Relaxed surfaces of HfS2As2 (R-3m)

Miller indices refer to the conventional cell with roughly a = 3.6 Å, c = 32.0 Å. A slab's termination, or an adsorbate's site, needn't be the most stable one. Unless it was free, the lattice is the bulk crystal's, which may come from another functional.

A (0001) slab (2 As, 1 Hf and 2 S atoms), relaxed in r2SCAN+rVV10 with the first atom held:
5
Lattice="3.6069 0 0 -1.8035 3.1237 0 0 0 22.4583" pbc="T T F"
S 0 0 12.059
As 0 0 7.472
As 0 2.082 8.834
Hf 0 2.082 13.509
S 1.803 1.041 14.957
